Relaxed crystal structures

LiCuPt2O6 (Cm), relaxed in r2SCAN:
{"group": "Cm", "cell": {"a": 14.976, "b": 2.978, "c": 6.984, "beta": 110.29}, "sites": [["Li", "2a", 0, 0, 0], ["Cu", "2a", 0.2641, 0, 0.9963], ["Pt", "2a", 0.5884, 0, 0.6762], ["Pt", "2a", 0.9434, 0, 0.3129], ["O", "2a", 0.085, 0, 0.4764], ["O", "2a", 0.084, 0, 0.8619], ["O", "2a", 0.446, 0, 0.5101], ["O", "2a", 0.4505, 0, 0.1224], ["O", "2a", 0.7267, 0, 0.8165], ["O", "2a", 0.8041, 0, 0.1742]]}

LiCuSbO4 (Imma), relaxed in r2SCAN:
{"group": "Imma", "cell": {"a": 6.04, "b": 5.723, "c": 9.229}, "sites": [["Cu", "4a", 0, 0, 0], ["Sb", "4d", 0.25, 0.25, 0.75], ["Li", "4e", 0, 0.25, 0.4059], ["O", "8h", 0, 0.9819, 0.264], ["O", "8i", 0.2205, 0.25, 0.9642]]}

LiBiCuO4 (Imma), relaxed in r2SCAN:
{"group": "Imma", "cell": {"a": 6.376, "b": 5.8, "c": 9.313}, "sites": [["Cu", "4a", 0, 0, 0], ["Bi", "4d", 0.25, 0.25, 0.75], ["Li", "4e", 0, 0.25, 0.4041], ["O", "8h", 0, 0.9922, 0.2663], ["O", "8i", 0.2091, 0.25, 0.9746]]}

LiCuPaO4 (Imma), relaxed in r2SCAN:
{"group": "Imma", "cell": {"a": 6.933, "b": 5.752, "c": 9.29}, "sites": [["Cu", "4a", 0, 0, 0], ["Pa", "4d", 0.25, 0.25, 0.75], ["Li", "4e", 0, 0.25, 0.3994], ["O", "8h", 0, 0.9781, 0.2812], ["O", "8i", 0.1933, 0.25, 0.9807]]}

LiCuUO4 (Imma), relaxed in r2SCAN:
{"group": "Imma", "cell": {"a": 7.318, "b": 6.141, "c": 7.999}, "sites": [["Cu", "4a", 0, 0, 0], ["U", "4d", 0.25, 0.25, 0.75], ["Li", "4e", 0, 0.25, 0.3623], ["O", "8h", 0, 0.9709, 0.2301], ["O", "8i", 0.2901, 0.25, 0.9808]]}

LiPbCuO4 (Imma), relaxed in r2SCAN:
{"group": "Imma", "cell": {"a": 6.371, "b": 5.611, "c": 9.8}, "sites": [["Cu", "4a", 0, 0, 0], ["Pb", "4d", 0.25, 0.25, 0.75], ["Li", "4e", 0, 0.25, 0.3919], ["O", "8h", 0, 0.9983, 0.2673], ["O", "8i", 0.1913, 0.25, 0.9845]]}
